Relaxed structures from a DFT study of Co on Ir's site at the coherent twin boundary on (111) in Ir (Fm-3m)

They can include metastable forms and reference structures, such as a clean host or a free molecule. Learned potentials proposed many of the starting structures, and made any amorphous part.

A guest at one site (CoIr191, net moment 2.6 μB), relaxed in r2SCAN:
192
Lattice="8.1569 -4.7094 0 0 9.4187 0 0 0 35.5277" pbc="T T T"
Ir 4.078 -2.355 -0.003
Ir 6.808 -2.373 -0.003
Co 0 0 -0.003
Ir 2.698 0 -0.003
Ir 5.438 0 -0.003
Ir 1.349 2.336 -0.003
Ir 4.078 2.355 -0.003
Ir 6.808 2.373 -0.003
Ir 0 4.709 -0.003
Ir 2.719 4.709 -0.003
Ir 5.459 4.709 -0.003
Ir 1.349 7.083 -0.003
Ir 5.445 -3.144 2.207
Ir 1.351 -0.78 2.202
Ir 4.077 -0.787 2.211
Ir 6.8 -0.785 2.211
Ir 0 1.56 2.202
Ir 2.712 1.566 2.207
Ir 5.437 1.572 2.211
Ir 1.357 3.924 2.211
Ir 4.08 3.922 2.211
Ir 6.806 3.929 2.202
Ir 0 6.287 2.207
Ir 2.72 6.282 2.211
Ir 6.799 -3.926 4.434
Ir 2.719 -1.57 4.438
Ir 5.441 -1.571 4.434
Ir 1.358 0.784 4.434
Ir 4.076 0.783 4.434
Ir 6.797 0.788 4.434
Ir 0 3.139 4.438
Ir 2.716 3.139 4.434
Ir 5.438 3.14 4.438
Ir 1.36 5.498 4.434
Ir 4.081 5.492 4.434
Ir 0 7.851 4.434
Ir 4.076 -2.353 6.639
Ir 6.797 -2.355 6.646
Ir 0 0 6.642
Ir 2.719 0.001 6.646
Ir 5.438 0 6.645
Ir 1.36 2.354 6.646
Ir 4.081 2.356 6.639
Ir 6.798 2.354 6.646
Ir 0 4.706 6.639
Ir 2.719 4.709 6.645
Ir 5.438 4.71 6.646
Ir 1.359 7.064 6.646
Ir 5.438 -3.14 8.873
Ir 1.359 -0.785 8.875
Ir 4.078 -0.785 8.875
Ir 6.797 -0.785 8.875
Ir 0 1.569 8.875
Ir 2.719 1.57 8.873
Ir 5.438 1.57 8.875
Ir 1.359 3.924 8.875
Ir 4.079 3.925 8.875
Ir 6.798 3.925 8.875
Ir 0 6.279 8.873
Ir 2.719 6.279 8.875
Ir 4.078 -2.355 11.104
Ir 6.798 -2.354 11.105
Ir 0 0 11.106
Ir 2.719 0 11.105
Ir 5.438 0 11.104
Ir 1.359 2.355 11.105
Ir 4.079 2.355 11.104
Ir 6.797 2.355 11.105
Ir 0 4.709 11.104
Ir 2.719 4.709 11.104
Ir 5.438 4.709 11.105
Ir 1.36 7.064 11.105
Ir 6.797 -3.924 13.315
Ir 2.719 -1.57 13.315
Ir 5.438 -1.57 13.315
Ir 1.36 0.785 13.315
Ir 4.079 0.785 13.315
Ir 6.797 0.785 13.315
Ir 0 3.14 13.315
Ir 2.719 3.14 13.315
Ir 5.438 3.139 13.315
Ir 1.359 5.494 13.315
Ir 4.078 5.494 13.315
Ir 0 7.849 13.315
Ir 5.438 -3.14 15.539
Ir 1.36 -0.785 15.539
Ir 4.078 -0.785 15.539
Ir 6.798 -0.785 15.539
Ir 0 1.57 15.539
Ir 2.719 1.57 15.539
Ir 5.438 1.57 15.539
Ir 1.359 3.925 15.539
Ir 4.078 3.924 15.539
Ir 6.797 3.924 15.539
Ir 0 6.279 15.539
Ir 2.719 6.279 15.539
Ir 4.078 -2.355 17.76
Ir 6.797 -2.355 17.76
Ir 0 0 17.76
Ir 2.719 0 17.76
Ir 5.438 0 17.76
Ir 1.359 2.355 17.76
Ir 4.078 2.355 17.76
Ir 6.797 2.355 17.76
Ir 0 4.709 17.76
Ir 2.719 4.709 17.76
Ir 5.438 4.709 17.76
Ir 1.359 7.064 17.76
Ir 6.797 -3.924 19.982
Ir 2.719 -1.57 19.982
Ir 5.438 -1.57 19.982
Ir 1.36 0.785 19.982
Ir 4.078 0.785 19.982
Ir 6.798 0.785 19.982
Ir 0 3.139 19.982
Ir 2.719 3.14 19.982
Ir 5.438 3.14 19.982
Ir 1.359 5.494 19.982
Ir 4.078 5.494 19.982
Ir 0 7.849 19.982
Ir 5.438 -3.139 22.206
Ir 1.36 -0.785 22.206
Ir 4.079 -0.785 22.206
Ir 6.797 -0.785 22.206
Ir 0 1.57 22.206
Ir 2.719 1.57 22.206
Ir 5.438 1.57 22.206
Ir 1.359 3.925 22.206
Ir 4.078 3.924 22.206
Ir 6.797 3.924 22.206
Ir 0 6.279 22.206
Ir 2.719 6.279 22.206
Ir 4.079 -2.355 24.417
Ir 6.797 -2.355 24.415
Ir 0 0 24.415
Ir 2.719 0 24.415
Ir 5.438 0 24.417
Ir 1.36 2.355 24.415
Ir 4.078 2.355 24.417
Ir 6.798 2.354 24.415
Ir 0 4.709 24.417
Ir 2.719 4.709 24.417
Ir 5.438 4.71 24.415
Ir 1.359 7.064 24.415
Ir 6.798 -3.925 26.646
Ir 2.719 -1.57 26.647
Ir 5.438 -1.57 26.646
Ir 1.359 0.785 26.646
Ir 4.078 0.785 26.646
Ir 6.797 0.785 26.646
Ir 0 3.139 26.647
Ir 2.719 3.139 26.646
Ir 5.438 3.14 26.647
Ir 1.359 5.495 26.646
Ir 4.079 5.494 26.646
Ir 0 7.849 26.646
Ir 4.081 -2.356 28.882
Ir 6.798 -2.354 28.875
Ir 0 0 28.879
Ir 2.719 -0.001 28.875
Ir 5.438 0 28.876
Ir 1.359 2.355 28.875
Ir 4.076 2.353 28.882
Ir 6.797 2.355 28.875
Ir 0 4.712 28.882
Ir 2.719 4.709 28.876
Ir 5.438 4.709 28.875
Ir 1.36 7.064 28.875
Ir 5.438 -3.14 31.083
Ir 1.358 -0.784 31.087
Ir 4.076 -0.783 31.087
Ir 6.797 -0.788 31.087
Ir 0 1.568 31.087
Ir 2.719 1.57 31.083
Ir 5.441 1.571 31.087
Ir 1.36 3.921 31.087
Ir 4.081 3.927 31.087
Ir 6.799 3.926 31.087
Ir 0 6.279 31.083
Ir 2.716 6.28 31.087
Ir 6.806 -3.929 33.319
Ir 2.712 -1.566 33.314
Ir 5.437 -1.572 33.309
Ir 1.351 0.78 33.319
Ir 4.077 0.787 33.309
Ir 6.8 0.785 33.309
Ir 0 3.131 33.314
Ir 2.72 3.137 33.309
Ir 5.445 3.144 33.314
Ir 1.357 5.494 33.309
Ir 4.08 5.497 33.309
Ir 0 7.859 33.319
